Relaxed structures: Fm-3m NdSb(100) on Fddd TiSi2(111)

7 cells of NdSb(100) on 6 of TiSi2(111), with [01-3] along [10-1]; the film is strained by −0.6% and −4.9% in the plane and +0.5% along its normal. The learned potential PET-MAD placed the film on the substrate, for up to three pairs of terminations. DFT then relaxed up to 6 Å on each side of the interface, with the rest of the substrate held and the rest of the film rigid, and the same atoms of each slab alone.

The interface (28 Nd, 28 Sb, 96 Si and 48 Ti atoms), relaxed in r2SCAN+rVV10:
200
Lattice="2.399 9.4581 0 -13.0699 4.729 0 0 0 40.32" pbc="T T F"
Si -10.675 3.969 7.113
Si -5.919 3.969 7.113
Si -1.162 3.969 7.113
Si -9.476 8.698 7.113
Si -4.719 8.698 7.113
Si 0.037 8.698 7.113
Si -4.622 2.034 7.691
Si 0.135 2.034 7.691
Si -8.179 6.763 7.691
Si -3.422 6.763 7.691
Si 1.334 6.763 7.691
Si -6.979 11.492 7.691
Ti -8.252 4.309 8.036
Ti -3.495 4.309 8.036
Ti -11.808 9.039 8.036
Ti -7.052 9.039 8.036
Ti -2.296 9.039 8.036
Ti -10.609 13.768 8.036
Ti -2.32 1.538 8.836
Ti -10.633 6.267 8.836
Ti -5.877 6.267 8.836
Ti -1.121 6.267 8.836
Ti -9.434 10.996 8.836
Ti -4.678 10.996 8.836
Si -5.832 3.755 9.447
Si -1.075 3.755 9.447
Si -9.389 8.484 9.447
Si -4.632 8.484 9.447
Si 0.124 8.484 9.447
Si -8.189 13.213 9.447
Si 0.089 0.939 10.178
Si -8.225 5.668 10.178
Si -3.468 5.668 10.178
Si 1.288 5.668 10.178
Si -7.025 10.397 10.178
Si -2.269 10.397 10.178
Si -8.295 3.168 10.45
Si -3.538 3.168 10.45
Si -11.852 7.897 10.45
Si -7.095 7.897 10.45
Si -2.339 7.897 10.45
Si -10.652 12.626 10.45
Si -10.696 5.144 11.424
Si -5.939 5.144 11.424
Si -1.183 5.144 11.424
Si -9.496 9.873 11.424
Si -4.74 9.873 11.424
Si 0.017 9.873 11.424
Ti -5.882 2.582 11.734
Ti -1.125 2.582 11.734
Ti -9.439 7.311 11.734
Ti -4.682 7.311 11.734
Ti 0.074 7.311 11.734
Ti -8.239 12.04 11.734
Ti -8.272 4.511 12.64
Ti -3.515 4.511 12.64
Ti -11.829 9.24 12.64
Ti -7.072 9.24 12.64
Ti -2.316 9.24 12.64
Ti -10.629 13.969 12.64
Si -3.495 1.989 12.965
Si -11.808 6.718 12.965
Si -7.052 6.718 12.965
Si -2.295 6.718 12.965
Si -10.608 11.447 12.965
Si -5.852 11.447 12.965
Si -10.629 3.903 13.894
Si -5.873 3.903 13.894
Si -1.116 3.903 13.894
Si -9.43 8.632 13.894
Si -4.673 8.632 13.894
Si 0.083 8.632 13.894
Si -1.179 1.402 14.174
Si -9.492 6.131 14.174
Si -4.736 6.131 14.174
Si 0.021 6.131 14.174
Si -8.293 10.86 14.174
Si -3.536 10.86 14.174
Si -8.313 3.315 15.104
Si -3.557 3.315 15.104
Si -11.87 8.044 15.104
Si -7.114 8.044 15.104
Si -2.357 8.044 15.104
Si -10.671 12.773 15.104
Ti -11.85 5.522 15.428
Ti -7.093 5.522 15.428
Ti -2.337 5.522 15.428
Ti -10.65 10.251 15.428
Ti -5.894 10.251 15.428
Ti -1.137 10.251 15.428
Ti -5.935 2.711 16.337
Ti -1.181 2.726 16.341
Ti -4.729 7.446 16.33
Ti 0.016 7.458 16.334
Ti -9.497 7.441 16.373
Ti -8.301 12.176 16.38
Si -4.7 4.905 16.64
Si 0.072 4.903 16.637
Si -3.495 9.632 16.643
Si 1.281 9.618 16.619
Si -9.453 4.91 16.667
Si -8.26 9.655 16.67
Si -3.52 2.176 17.63
Si -7.054 6.804 17.579
Si -11.857 6.893 17.631
Si -2.335 6.896 17.581
Si -5.897 11.548 17.628
Si -10.648 11.609 17.671
Si -7.153 4.297 17.871
Si -11.901 4.376 17.92
Si -2.392 4.351 17.917
Si -10.721 9.11 17.901
Si -5.953 9.058 17.879
Si -1.18 9.088 17.929
Si -1.231 1.499 18.566
Si -0.061 6.294 18.602
Si -4.737 6.276 18.684
Si -3.538 11.015 18.657
Si -9.493 6.169 18.827
Si -8.29 10.955 18.873
Ti -8.324 8.413 19.044
Ti -9.498 3.693 19.186
Ti -3.558 8.493 19.187
Ti -4.767 3.772 19.277
Ti -0.07 3.767 19.3
Ti 1.166 8.502 19.328
Ti -7.067 5.582 19.992
Ti -2.357 5.792 19.959
Ti -1.114 10.516 20.04
Ti -11.804 5.578 20.151
Si -5.967 7.832 20.24
Si -10.705 7.883 20.194
Ti -5.955 10.338 20.155
Ti -10.72 10.382 20.167
Si -9.484 12.55 20.363
Si -7.23 3.159 20.476
Si -1.371 8.091 20.595
Si -2.589 3.451 20.778
Si -1.017 1.633 20.874
Si 0.013 6.151 20.933
Si -3.495 10.456 20.973
Si -4.627 5.87 21.115
Si -8.31 9.644 21.133
Si -8.664 7.066 21.163
Sb -11.386 4.707 23.041
Nd -11.651 7.717 23.038
Nd 0.955 9.02 23.027
Nd -5.271 8.392 23.188
Sb -5.58 11.438 23.189
Nd -8.253 5.013 23.281
Nd -2.049 5.713 23.268
Sb 1.25 5.999 23.306
Sb -2.141 8.784 23.325
Nd -4.809 2.382 23.363
Sb -1.709 2.666 23.45
Sb -8.458 8.137 23.538
Nd -8.708 11.187 23.453
Sb -5.144 5.361 23.625
Sb 0.943 9.095 26.438
Nd -11.405 4.721 26.456
Sb -8.259 5.043 26.52
Sb -1.954 5.721 26.524
Nd 1.168 6.052 26.538
Sb -11.643 7.744 26.458
Sb -5.349 8.433 26.503
Nd -2.193 8.763 26.533
Nd -5.596 11.459 26.503
Sb -4.857 2.337 26.552
Nd -1.702 2.672 26.589
Nd -5.099 5.398 26.648
Nd -8.506 8.082 26.613
Sb -8.755 11.131 26.587
Nd -4.859 2.341 29.741
Sb -1.714 2.681 29.72
Sb -11.393 4.708 29.72
Nd -8.25 5.043 29.741
Sb -5.106 5.383 29.72
Nd -1.964 5.719 29.741
Sb 1.181 6.059 29.72
Nd -11.642 7.746 29.741
Sb -8.497 8.086 29.72
Nd -5.355 8.421 29.741
Sb -2.211 8.761 29.72
Nd 0.932 9.097 29.741
Nd -8.747 11.124 29.741
Sb -5.602 11.463 29.72
Nd -1.714 2.687 32.921
Nd -11.392 4.713 32.921
Nd -5.105 5.389 32.921
Nd 1.181 6.064 32.921
Nd -8.497 8.091 32.921
Nd -2.21 8.767 32.921
Nd -5.602 11.469 32.921
Sb -4.858 2.35 33.109
Sb -8.25 5.052 33.109
Sb -1.963 5.728 33.109
Sb -11.641 7.754 33.109
Sb -5.354 8.43 33.109
Sb 0.932 9.106 33.109
Sb -8.746 11.132 33.109

The strained slab of Fm-3m NdSb(100) alone (28 Nd and 28 Sb atoms), relaxed in r2SCAN+rVV10:
56
Lattice="2.399 9.4581 0 -13.0699 4.729 0 0 0 23.04" pbc="T T F"
Sb -1.744 2.669 6.661
Sb -11.422 4.695 6.661
Sb -5.136 5.371 6.661
Sb 1.151 6.047 6.661
Sb -8.527 8.073 6.661
Sb -2.24 8.749 6.661
Sb -5.632 11.451 6.661
Nd -4.887 2.331 6.861
Nd -8.279 5.033 6.861
Nd -1.992 5.709 6.861
Nd -11.67 7.736 6.861
Nd -5.383 8.411 6.861
Nd 0.903 9.087 6.861
Nd -8.775 11.114 6.861
Nd -1.744 2.667 9.931
Nd -11.422 4.694 9.931
Nd -5.136 5.37 9.931
Nd 1.151 6.045 9.931
Nd -8.527 8.072 9.931
Nd -2.24 8.748 9.931
Nd -5.632 11.45 9.931
Sb -4.887 2.33 9.982
Sb -8.279 5.032 9.982
Sb -1.992 5.708 9.982
Sb -11.671 7.734 9.982
Sb -5.384 8.41 9.982
Sb 0.903 9.086 9.982
Sb -8.775 11.112 9.982
Sb -1.744 2.666 13.145
Sb -11.422 4.693 13.145
Sb -5.135 5.369 13.145
Sb 1.152 6.044 13.145
Sb -8.527 8.071 13.145
Sb -2.24 8.747 13.145
Sb -5.631 11.449 13.145
Nd -4.888 2.327 13.166
Nd -8.28 5.029 13.166
Nd -1.993 5.705 13.166
Nd -11.671 7.731 13.166
Nd -5.384 8.407 13.166
Nd 0.903 9.082 13.166
Nd -8.776 11.109 13.166
Nd -1.743 2.672 16.346
Nd -11.421 4.699 16.346
Nd -5.135 5.374 16.346
Nd 1.152 6.05 16.346
Nd -8.526 8.077 16.346
Nd -2.239 8.752 16.346
Nd -5.631 11.455 16.346
Sb -4.887 2.335 16.534
Sb -8.279 5.038 16.534
Sb -1.992 5.713 16.534
Sb -11.67 7.74 16.534
Sb -5.384 8.415 16.534
Sb 0.903 9.091 16.534
Sb -8.775 11.118 16.534
